Relaxed structures: P-62m SrP(10-10) on I-42d CuGaS2(101)

2 cells of SrP(10-10) on 3 of CuGaS2(101), with [1-21-3] along [1-3-1]; the film is strained by −1.2% and −2.7% in the plane and +1.6% along its normal. The learned potential PET-MAD placed the film on the substrate, for up to three pairs of terminations. DFT then relaxed up to 6 Å on each side of the interface, with the rest of the substrate held and the rest of the film rigid, and the same atoms of each slab alone.

The interface (30 Cu, 30 Ga, 48 P, 60 S and 48 Sr atoms), relaxed in r2SCAN+rVV10:
216
Lattice="7.9583 5.8653 0 -7.9583 5.8653 0 0 0 64" pbc="T T F"
S -1.647 1.563 6.577
S -4.299 7.428 6.577
S 1.006 7.428 6.577
Cu -0.073 0.267 7.131
Cu -2.726 6.132 7.131
Cu 2.58 6.132 7.131
Cu -0.305 2.854 7.784
Cu -2.958 8.719 7.784
Cu 2.348 8.719 7.784
S -6.537 4.95 8.083
S -1.231 4.95 8.083
S 4.074 4.95 8.083
Ga -5.22 6.821 8.534
Ga 0.085 6.821 8.534
Ga 5.391 6.821 8.534
S 1.361 2.685 9.24
S -1.292 8.55 9.24
S 4.013 8.55 9.24
Ga -2.66 4.486 9.829
Ga 2.645 4.486 9.829
Ga -0.008 10.351 9.829
S -3.987 6.245 10.414
S 1.318 6.245 10.414
S 6.624 6.245 10.414
Cu 0.001 2.138 10.991
Cu -2.652 8.004 10.991
Cu 2.654 8.004 10.991
S -1.324 3.899 11.59
S 3.982 3.899 11.59
S 1.329 9.764 11.59
Cu -5.306 5.665 12.182
Cu 0 5.665 12.182
Cu 5.306 5.665 12.182
S 1.326 1.565 12.771
S -1.326 7.43 12.771
S 3.979 7.43 12.771
Ga -2.653 3.332 13.365
Ga 2.653 3.332 13.365
Ga 0 9.197 13.365
S -3.982 5.098 13.956
S 1.324 5.098 13.956
S 6.629 5.098 13.956
Ga 0 0.999 14.548
Ga -2.653 6.865 14.548
Ga 2.653 6.865 14.548
S -1.326 2.767 15.142
S -3.979 8.632 15.142
S 1.326 8.632 15.142
Cu -5.306 4.532 15.731
Cu 0 4.532 15.731
Cu 5.306 4.532 15.731
S -6.629 6.298 16.322
S -1.324 6.298 16.322
S 3.982 6.298 16.322
Cu -2.653 2.199 16.914
Cu 2.653 2.199 16.914
Cu 0 8.065 16.914
S -3.979 3.964 17.503
S 1.326 3.964 17.503
S -1.326 9.83 17.503
Ga -2.653 5.732 18.097
Ga 2.653 5.732 18.097
Ga 0 11.597 18.097
S -1.329 1.633 18.688
S -3.982 7.498 18.688
S 1.324 7.498 18.688
Ga 0 3.399 19.28
Ga -2.653 9.264 19.28
Ga 2.653 9.264 19.28
S -6.632 5.166 19.873
S -1.326 5.166 19.873
S 3.979 5.166 19.873
Cu -5.306 6.931 20.463
Cu 0 6.932 20.463
Cu 5.306 6.931 20.463
S 1.329 2.832 21.054
S -1.324 8.698 21.054
S 3.982 8.698 21.054
Cu -2.653 4.599 21.646
Cu 2.653 4.599 21.646
Cu 0 10.464 21.646
S -3.979 6.364 22.235
S 1.326 6.364 22.235
S 6.632 6.364 22.235
Ga 0 2.266 22.829
Ga -2.653 8.131 22.829
Ga 2.653 8.131 22.829
S -1.329 4.032 23.42
S 3.977 4.032 23.42
S 1.324 9.898 23.42
Ga -5.311 5.806 23.999
Ga 0.005 5.805 24.003
Ga 5.313 5.789 24.042
S 1.342 1.723 24.592
S -1.335 7.548 24.601
S 3.955 7.542 24.631
Cu -2.7 3.459 25.128
Cu 2.675 3.49 25.22
Cu 0 9.301 25.215
S 1.359 5.29 25.742
S -3.977 5.228 25.755
S 6.62 5.194 25.826
Cu -0.058 1.141 26.295
Cu -2.624 6.992 26.409
Cu 2.706 7.025 26.513
S -1.292 2.962 26.841
S -3.943 8.746 26.936
S 1.22 8.69 27.053
Ga -5.394 4.645 27.431
Ga 0.027 4.701 27.51
Ga 5.305 4.626 27.657
S -6.665 6.449 28.014
S -1.404 6.329 28.221
S 4.138 6.52 28.272
Ga -2.475 2.486 28.697
Ga 2.79 2.256 28.88
Ga -0.045 8.007 28.945
S 1.671 4.312 28.953
S -4.209 4.032 29.291
S -1.55 9.72 29.532
Sr 1.077 10.786 30.458
P -1.454 2.875 30.763
Sr -3.213 6.382 30.845
P 0.939 7.659 31.082
Sr 4.094 6.989 31.311
Sr 1.436 3.783 31.619
P -0.56 1.28 31.88
P -0.618 6.49 32.065
Sr -1.5 9.474 33.352
P -4.44 4.884 33.473
P 3.629 4.892 33.606
P -4.324 8.531 33.611
Sr -1.511 3.845 33.698
P 3.78 8.623 33.944
Sr -6.64 6.714 33.961
Sr 1.423 6.861 33.994
Sr -3.093 6.742 35.801
Sr 4.903 6.714 35.842
P -0.303 2.041 36.087
P -0.35 5.601 36.091
P -0.303 7.906 36.087
P -0.35 11.466 36.091
Sr 2.235 3.827 36.26
Sr 2.235 9.692 36.26
Sr -1.744 3.827 38.272
Sr -1.744 9.692 38.272
P -4.329 5.602 38.446
P 3.629 5.602 38.446
P -4.283 7.908 38.445
P 3.675 7.908 38.445
Sr 0.875 0.897 38.635
Sr 0.875 6.762 38.635
P -0.374 2.706 40.81
Sr 2.525 3.826 40.809
P -0.305 4.951 40.809
Sr -2.802 6.753 40.81
Sr 5.156 6.753 40.81
P -0.374 8.571 40.81
Sr 2.525 9.691 40.809
P -0.305 10.817 40.809
Sr 0.875 0.897 42.987
Sr 0.875 6.763 42.987
P -4.329 5.601 43.176
P 3.63 5.601 43.176
P -4.282 7.906 43.172
P 3.676 7.906 43.172
Sr -1.744 3.827 43.344
Sr -1.744 9.692 43.344
Sr 2.235 3.827 45.357
Sr 2.235 9.692 45.357
P -0.304 2.043 45.529
P -0.35 5.602 45.53
P -0.304 7.908 45.529
P -0.35 11.467 45.53
Sr -3.104 6.762 45.719
Sr 4.854 6.762 45.719
Sr 1.177 0.887 47.895
P 3.605 2.706 47.895
Sr -1.454 3.826 47.894
P -4.284 4.951 47.894
P 3.674 4.951 47.894
Sr 1.177 6.753 47.895
P 3.605 8.571 47.895
Sr -1.454 9.691 47.894
Sr -3.104 6.763 50.072
Sr 4.854 6.763 50.072
P -0.303 2.041 50.257
P -0.35 5.601 50.261
P -0.303 7.906 50.257
P -0.35 11.466 50.261
Sr 2.235 3.827 50.429
Sr 2.235 9.692 50.429
Sr -1.744 3.827 52.442
Sr -1.744 9.692 52.442
P -4.329 5.602 52.615
P 3.629 5.602 52.615
P -4.283 7.908 52.614
P 3.675 7.908 52.614
Sr 0.875 0.897 52.804
Sr 0.875 6.762 52.804
Sr -2.781 6.75 54.917
Sr 5.178 6.75 54.917
Sr 2.537 3.821 54.982
Sr 2.537 9.686 54.982
P -0.335 2.694 55.062
P -0.335 4.948 55.058
P -0.335 8.56 55.062
P -0.335 10.813 55.058
Sr 1.005 0.887 57.159
P -4.296 5.643 57.231
P 3.662 5.643 57.231
Sr 1.005 6.752 57.159
P -4.296 7.867 57.219
P 3.663 7.867 57.219
Sr -2.065 3.821 57.429
Sr -2.065 9.686 57.429

The strained slab of P-62m SrP(10-10) alone (48 P and 48 Sr atoms), relaxed in r2SCAN+rVV10:
96
Lattice="7.9583 5.8653 0 -7.9583 5.8653 0 0 0 40.32" pbc="T T F"
Sr 1.912 3.82 7.087
Sr 1.912 9.686 7.087
P -0.317 1.999 7.275
P -0.325 5.632 7.281
P 7.634 5.632 7.282
P -0.317 7.865 7.275
Sr -2.968 6.756 7.388
Sr 4.99 6.756 7.387
P 3.634 4.94 9.45
P 3.633 2.705 9.45
Sr -1.443 3.82 9.522
P -4.324 4.94 9.45
P 3.634 8.57 9.45
Sr -1.443 9.685 9.522
Sr 1.19 0.885 9.592
Sr 1.19 6.75 9.592
Sr -3.114 6.762 11.69
Sr 4.845 6.762 11.69
P -0.319 2.042 11.899
P -0.366 5.602 11.903
P 7.593 5.602 11.903
P -0.319 7.907 11.899
Sr 2.219 3.828 12.072
Sr 2.219 9.693 12.072
Sr -1.76 3.828 14.084
Sr -1.76 9.694 14.084
P -4.346 5.603 14.257
P 3.613 5.603 14.257
P -4.299 7.91 14.257
P 3.659 7.91 14.257
Sr 0.859 0.898 14.447
Sr 0.859 6.763 14.447
P -0.39 2.707 16.622
Sr 2.509 3.827 16.621
P -0.321 4.953 16.621
Sr -2.818 6.754 16.622
Sr 5.14 6.754 16.622
P -0.39 8.572 16.622
Sr 2.509 9.692 16.621
P -0.321 10.818 16.621
Sr 0.859 0.899 18.799
Sr 0.859 6.764 18.799
P -4.345 5.602 18.988
P 3.613 5.602 18.988
P -4.298 7.907 18.984
P 3.66 7.907 18.984
Sr -1.761 3.828 19.156
Sr -1.76 9.693 19.156
Sr 2.219 3.828 21.169
Sr 2.219 9.694 21.169
P -0.32 2.044 21.341
P -0.366 5.603 21.342
P 7.592 5.603 21.342
P -0.32 7.91 21.341
Sr -3.12 6.763 21.531
Sr 4.838 6.763 21.531
Sr 1.161 0.889 23.706
P 3.589 2.707 23.707
Sr -1.47 3.827 23.706
P -4.301 4.953 23.706
P 3.658 4.953 23.706
Sr 1.161 6.754 23.706
P 3.589 8.572 23.707
Sr -1.47 9.692 23.706
Sr -3.12 6.764 25.883
Sr 4.838 6.764 25.883
P -0.319 2.042 26.069
P -0.366 5.602 26.073
P 7.593 5.602 26.073
P -0.319 7.907 26.069
Sr 2.219 3.828 26.241
Sr 2.219 9.693 26.241
Sr -1.76 3.828 28.254
Sr -1.76 9.694 28.254
P -4.346 5.603 28.427
P 3.613 5.603 28.427
P -4.299 7.91 28.426
P 3.659 7.91 28.426
Sr 0.859 0.898 28.616
Sr 0.859 6.763 28.616
Sr -2.797 6.751 30.729
Sr 5.162 6.751 30.729
Sr 2.521 3.822 30.794
Sr 2.521 9.688 30.794
P -0.352 2.696 30.874
P -0.351 4.949 30.87
P -0.351 8.561 30.874
P -0.351 10.815 30.87
Sr 0.989 0.888 32.971
P -4.313 5.644 33.042
P 3.646 5.644 33.042
Sr 0.989 6.753 32.971
P -4.312 7.868 33.031
P 3.647 7.868 33.031
Sr -2.082 3.822 33.241
Sr -2.082 9.688 33.241

The interface (30 Cu, 30 Ga, 48 P, 60 S and 48 Sr atoms), relaxed in r2SCAN+rVV10:
216
Lattice="7.9583 5.8653 0 -7.9583 5.8653 0 0 0 64" pbc="T T F"
S -6.631 5.031 6.684
S -1.326 5.031 6.684
S 3.98 5.031 6.684
S 1.266 2.735 7.672
S -1.387 8.601 7.672
S 3.919 8.601 7.672
Ga -5.686 6.636 7.81
Ga -0.381 6.636 7.81
Ga 4.925 6.636 7.81
Ga -2.661 4.394 8.364
Ga 2.645 4.394 8.364
Ga -0.008 10.259 8.364
S -3.904 6.236 9.093
S 1.401 6.236 9.093
S 6.707 6.236 9.093
Cu 0.099 2.175 9.553
Cu -2.554 8.04 9.553
Cu 2.752 8.04 9.553
S -1.339 3.873 10.194
S 3.967 3.873 10.194
S 1.314 9.738 10.194
Cu -5.339 5.646 10.775
Cu -0.033 5.646 10.775
Cu 5.272 5.646 10.775
S 1.327 1.569 11.387
S -1.326 7.435 11.387
S 3.98 7.435 11.387
Ga -2.653 3.332 11.976
Ga 2.653 3.332 11.976
Ga 0 9.197 11.976
S -3.982 5.098 12.568
S 1.324 5.098 12.568
S 6.629 5.098 12.568
Ga 0 0.999 13.159
Ga -2.653 6.865 13.159
Ga 2.653 6.865 13.159
S -1.326 2.767 13.753
S -3.979 8.632 13.753
S 1.326 8.632 13.753
Cu -5.306 4.532 14.342
Cu 0 4.532 14.342
Cu 5.306 4.532 14.342
S -6.629 6.298 14.934
S -1.324 6.298 14.934
S 3.982 6.298 14.934
Cu -2.653 2.199 15.525
Cu 2.653 2.199 15.525
Cu 0 8.065 15.525
S -3.979 3.964 16.115
S 1.326 3.964 16.115
S -1.326 9.83 16.115
Ga -2.653 5.732 16.708
Ga 2.653 5.732 16.708
Ga 0 11.597 16.708
S -1.329 1.633 17.3
S -3.982 7.498 17.3
S 1.324 7.498 17.3
Ga 0 3.399 17.891
Ga -2.653 9.264 17.891
Ga 2.653 9.264 17.891
S -6.632 5.166 18.485
S -1.326 5.166 18.485
S 3.979 5.166 18.485
Cu -5.306 6.931 19.074
Cu 0 6.932 19.074
Cu 5.306 6.931 19.074
S 1.329 2.832 19.666
S -1.324 8.698 19.666
S 3.982 8.698 19.666
Cu -2.653 4.599 20.257
Cu 2.653 4.599 20.257
Cu 0 10.464 20.257
S -3.979 6.364 20.846
S 1.326 6.364 20.846
S 6.632 6.364 20.846
Ga 0 2.266 21.44
Ga -2.653 8.131 21.44
Ga 2.653 8.131 21.44
S -1.329 4.032 22.032
S 3.977 4.032 22.032
S 1.324 9.898 22.032
Ga -5.306 5.798 22.623
Ga 0 5.798 22.623
Ga 5.306 5.799 22.623
S 1.326 1.701 23.217
S -1.326 7.566 23.217
S 3.979 7.566 23.217
Cu -2.653 3.466 23.806
Cu 2.653 3.466 23.806
Cu 0 9.331 23.806
S -3.94 5.23 24.378
S 1.354 5.247 24.383
S 6.631 5.263 24.386
Cu 0.018 1.13 25.012
Cu -2.576 6.962 25.047
Cu 2.648 7.029 25.053
S -3.927 8.764 25.458
S -1.294 2.922 25.555
S 1.251 8.747 25.656
Ga -5.226 4.55 26.147
Ga 5.205 4.731 26.085
Ga 0.054 4.689 26.175
S -6.436 6.446 26.628
S -1.264 6.421 26.851
S 3.912 6.441 26.944
Ga -2.641 2.348 27.312
Ga 2.828 2.382 27.313
Ga -0.004 8.245 27.548
Cu 7.745 5.962 27.787
S 1.523 4.258 27.901
S -1.476 10 27.855
S -4.04 3.985 28.008
Cu -2.945 5.92 28.21
Cu 0.138 2.898 28.728
S -1.371 1.468 29.067
S -4.052 7.612 29.104
Cu 4.654 3.958 29.213
Cu 3.842 6.316 29.333
S 0.65 8.268 29.706
Cu 2.915 8.705 30.242
P 3.79 4.668 31.139
Sr -7.184 5.351 31.117
Sr 0.999 5.711 31.294
Sr -2.069 8.19 31.313
P -4.02 4.576 31.387
Sr -1.867 2.781 31.489
P 3.682 6.935 31.525
P -4.763 6.47 32.091
P -0.262 7.415 33.641
P -0.357 9.656 33.559
P -0.311 1.61 33.704
P -0.194 3.872 33.681
Sr 5.229 5.653 33.725
Sr 2.554 8.717 33.714
Sr 2.534 2.716 33.771
Sr -2.669 5.607 33.882
Sr -7.015 5.655 35.81
Sr 0.956 5.67 35.885
P -4.216 4.513 36.081
P 3.742 4.513 36.081
P -4.263 6.819 36.085
P 3.696 6.819 36.085
Sr -1.678 2.727 36.254
Sr -1.678 8.593 36.254
Sr 2.301 2.727 38.266
Sr 2.301 8.592 38.266
P -0.284 0.952 38.44
P -0.238 4.511 38.439
P -0.284 6.817 38.44
P -0.238 10.377 38.439
Sr -3.038 5.657 38.629
Sr 4.92 5.657 38.629
Sr -1.387 2.728 40.803
P -4.287 3.849 40.804
P 3.671 3.849 40.804
Sr -6.715 5.667 40.804
Sr 1.243 5.667 40.804
P -4.218 7.468 40.803
P 3.74 7.468 40.803
Sr -1.387 8.594 40.803
Sr -3.038 5.657 42.981
Sr 4.921 5.657 42.981
P -0.283 0.953 43.17
P -0.237 4.513 43.166
P -0.283 6.819 43.17
P -0.237 10.379 43.166
Sr 2.301 2.727 43.338
Sr 2.301 8.593 43.338
Sr -1.678 2.727 45.351
Sr -1.678 8.592 45.351
P -4.217 4.511 45.523
P 3.741 4.511 45.523
P -4.263 6.817 45.524
P 3.695 6.817 45.524
Sr -7.017 5.657 45.713
Sr 0.941 5.657 45.713
P -0.239 1.603 47.888
Sr 2.592 2.728 47.888
P -0.308 3.849 47.889
Sr -2.736 5.667 47.889
Sr 5.222 5.667 47.889
P -0.239 7.468 47.888
Sr 2.592 8.594 47.888
P -0.308 9.714 47.889
Sr -7.017 5.657 50.066
Sr 0.942 5.657 50.066
P -4.216 4.513 50.251
P 3.742 4.513 50.251
P -4.263 6.819 50.255
P 3.696 6.819 50.255
Sr -1.678 2.727 50.423
Sr -1.678 8.593 50.423
Sr 2.301 2.727 52.436
Sr 2.301 8.592 52.436
P -0.284 0.952 52.609
P -0.238 4.511 52.608
P -0.284 6.817 52.609
P -0.238 10.377 52.608
Sr -3.038 5.657 52.798
Sr 4.92 5.657 52.798
Sr -6.694 5.67 54.911
Sr 1.265 5.67 54.911
Sr -1.376 2.733 54.976
Sr -1.376 8.598 54.976
P -4.248 3.86 55.056
P 3.71 3.86 55.056
P -4.248 7.471 55.052
P 3.71 7.471 55.052
P -0.251 0.911 57.225
P -0.25 4.553 57.213
Sr -2.908 5.667 57.153
Sr 5.05 5.667 57.153
P -0.251 6.777 57.225
P -0.25 10.418 57.213
Sr 1.98 2.733 57.423
Sr 1.98 8.598 57.423
